Relaxed structures: I41md NbAs(103) on P63/mmc Ru(10-11)

3 cells of NbAs(103) on 6 of Ru(10-11), with [3-1-1] along [1-210]; the film is strained by +1.9% and −4.6% in the plane and +1.6% along its normal. The learned potential PET-MAD placed the film on the substrate, for up to three pairs of terminations. DFT then relaxed up to 6 Å on each side of the interface, with the rest of the substrate held and the rest of the film rigid, and the same atoms of each slab alone.

The interface (30 As, 30 Nb and 72 Ru atoms), relaxed in r2SCAN+rVV10:
132
Lattice="-8.0975 0 0 -2.6992 -9.7305 0 0 0 38.4" pbc="T T F"
Ru -8.099 -5.038 7.441
Ru -5.4 -5.038 7.441
Ru -2.7 -5.038 7.441
Ru -6.749 -0.173 7.441
Ru -4.05 -0.173 7.441
Ru -1.351 -0.173 7.441
Ru -9.447 -7.259 7.725
Ru -6.748 -7.259 7.725
Ru -4.049 -7.259 7.725
Ru -8.098 -2.393 7.725
Ru -5.398 -2.393 7.725
Ru -2.699 -2.393 7.725
Ru -8.1 -8.813 9.397
Ru -5.4 -8.813 9.397
Ru -2.701 -8.813 9.397
Ru -6.75 -3.947 9.397
Ru -4.051 -3.947 9.397
Ru -1.352 -3.947 9.397
Ru -8.098 -6.187 9.701
Ru -5.399 -6.187 9.701
Ru -2.7 -6.187 9.701
Ru -6.748 -1.321 9.701
Ru -4.049 -1.321 9.701
Ru -1.35 -1.321 9.701
Ru -9.448 -7.674 11.45
Ru -6.749 -7.674 11.45
Ru -4.049 -7.674 11.45
Ru -8.098 -2.808 11.45
Ru -5.399 -2.808 11.45
Ru -2.7 -2.808 11.45
Ru -9.448 -5.054 11.787
Ru -6.748 -5.054 11.787
Ru -4.049 -5.054 11.787
Ru -8.098 -0.189 11.787
Ru -5.399 -0.189 11.787
Ru -2.7 -0.189 11.787
Ru -8.088 -6.534 13.492
Ru -5.396 -6.542 13.493
Ru -2.684 -6.537 13.484
Ru -6.745 -1.68 13.498
Ru -4.058 -1.685 13.492
Ru -1.344 -1.677 13.494
Ru -9.429 -8.805 13.814
Ru -6.759 -8.8 13.813
Ru -4.051 -8.792 13.801
Ru -8.092 -3.931 13.826
Ru -5.418 -3.934 13.816
Ru -2.694 -3.931 13.823
Ru -4.048 -5.371 15.521
Ru -8.102 -0.524 15.53
Ru -2.722 -0.535 15.495
Ru -9.398 -5.391 15.571
Ru -6.75 -5.393 15.585
Ru -5.415 -0.531 15.57
Ru -2.659 -7.666 15.836
Ru -8.065 -7.659 15.9
Ru -5.41 -7.656 15.857
Ru -4.092 -2.781 15.874
Ru -1.329 -2.801 15.915
Ru -6.776 -2.814 15.951
Ru -4.054 -9.162 17.463
Ru -2.648 -4.345 17.536
Ru -9.5 -9.186 17.579
Ru -6.77 -9.148 17.582
Ru -5.368 -4.332 17.577
Ru -3.911 -6.566 17.73
Ru -8.07 -4.311 17.781
Ru -2.749 -1.723 17.77
Ru -9.449 -6.594 17.868
Ru -8.19 -1.637 17.914
Ru -6.63 -6.573 18.005
Ru -5.451 -1.686 18.017
As -3.929 -3.487 19.422
As -2.792 -0.204 19.63
As -4.759 -6.872 19.838
As -7.094 -2.767 19.799
As -8.757 -9.299 19.889
As -8.099 -6.047 19.929
Nb -3.212 -8.882 19.983
Nb -2.54 -5.549 20.11
Nb -1.588 -2.428 20.102
Nb -5.829 -4.817 20.726
Nb -6.708 -8.08 20.828
Nb -4.787 -1.589 20.821
As -2.49 -7.333 22.02
As -0.691 -0.828 22.004
As -1.603 -4.072 22.065
Nb -9.221 -9.39 22.628
Nb -8.336 -6.131 22.63
Nb -7.419 -2.885 22.629
As -5.775 -6.527 22.735
As -4.861 -3.325 22.702
As -3.953 -0.061 22.741
Nb -4.38 -8.603 23.366
Nb -3.48 -5.373 23.366
Nb -2.577 -2.113 23.367
As -8.394 -7.832 24.633
As -7.495 -4.588 24.633
As -6.595 -1.345 24.633
As -3.53 -7.075 25.317
Nb -6.101 -6.619 25.296
As -2.631 -3.831 25.317
Nb -5.202 -3.376 25.296
As -1.731 -0.588 25.317
Nb -4.302 -0.132 25.296
Nb -10.25 -9.111 25.99
Nb -9.35 -5.867 25.99
Nb -8.451 -2.624 25.99
As -6.175 -8.317 27.275
As -5.276 -5.073 27.275
As -4.376 -1.83 27.275
As -9.34 -7.582 27.904
Nb -3.862 -7.132 27.926
As -8.44 -4.339 27.904
Nb -2.962 -3.889 27.926
As -7.541 -1.095 27.904
Nb -2.063 -0.645 27.926
Nb -7.941 -9.614 28.799
Nb -7.041 -6.37 28.799
Nb -6.141 -3.127 28.799
As -3.84 -8.872 29.896
As -2.94 -5.628 29.896
As -2.04 -2.385 29.896
Nb -9.724 -7.7 30.364
Nb -8.824 -4.456 30.364
Nb -7.924 -1.213 30.364
Nb -5.037 -6.828 30.709
Nb -4.137 -3.585 30.709
Nb -3.237 -0.341 30.709
As -7.34 -7.939 31.023
As -6.441 -4.696 31.023
As -5.541 -1.452 31.023

The strained slab of I41md NbAs(103) alone (30 As and 30 Nb atoms), relaxed in r2SCAN+rVV10:
60
Lattice="-8.0975 0 0 -2.6992 -9.7305 0 0 0 25.6" pbc="T T F"
As -4.571 -6.84 6.94
As -3.671 -3.597 6.94
As -2.771 -0.353 6.94
As -8.882 -9.23 7.549
As -7.982 -5.987 7.549
As -7.083 -2.743 7.549
Nb -3.344 -8.879 7.807
Nb -2.444 -5.636 7.807
Nb -1.544 -2.392 7.807
Nb -6.576 -8.07 8.244
Nb -5.676 -4.827 8.244
Nb -4.777 -1.583 8.244
As -2.459 -7.341 9.681
As -1.56 -4.097 9.681
As -0.66 -0.854 9.681
Nb -9.17 -9.391 10.209
As -5.715 -6.549 10.217
Nb -8.271 -6.147 10.209
As -4.815 -3.305 10.217
Nb -7.371 -2.904 10.209
As -3.916 -0.061 10.217
Nb -4.356 -8.608 10.931
Nb -3.456 -5.364 10.931
Nb -2.556 -2.121 10.931
As -8.341 -7.845 12.189
As -7.441 -4.601 12.189
As -6.542 -1.358 12.189
As -3.477 -7.088 12.873
Nb -6.048 -6.632 12.852
As -2.577 -3.844 12.873
Nb -5.148 -3.389 12.852
As -1.677 -0.601 12.873
Nb -4.249 -0.145 12.852
Nb -10.197 -9.124 13.546
Nb -9.297 -5.88 13.546
Nb -8.397 -2.637 13.546
As -6.122 -8.33 14.831
As -5.222 -5.086 14.831
As -4.322 -1.843 14.831
As -9.287 -7.595 15.46
Nb -3.809 -7.146 15.482
As -8.387 -4.352 15.46
Nb -2.909 -3.902 15.482
As -7.487 -1.108 15.46
Nb -2.009 -0.658 15.482
Nb -7.887 -9.627 16.355
Nb -6.987 -6.383 16.355
Nb -6.088 -3.14 16.355
As -3.786 -8.885 17.452
As -2.887 -5.641 17.452
As -1.987 -2.398 17.452
Nb -9.67 -7.713 17.92
Nb -8.771 -4.469 17.92
Nb -7.871 -1.226 17.92
Nb -4.983 -6.841 18.265
Nb -4.083 -3.598 18.265
Nb -3.184 -0.354 18.265
As -7.287 -7.953 18.579
As -6.387 -4.709 18.579
As -5.488 -1.466 18.579
